Relaxed crystal structures

MnFeP2 (P21/m), relaxed in r2SCAN:
{"group": "P2_1/m", "cell": {"a": 5.193, "b": 3.145, "c": 5.798, "beta": 90.3}, "sites": [["Mn", "2e", 0.0032, 0.25, 0.1955], ["Fe", "2e", 0.5053, 0.25, 0.2989], ["P", "2e", 0.1944, 0.25, 0.5683], ["P", "2e", 0.6844, 0.25, 0.9288]]}
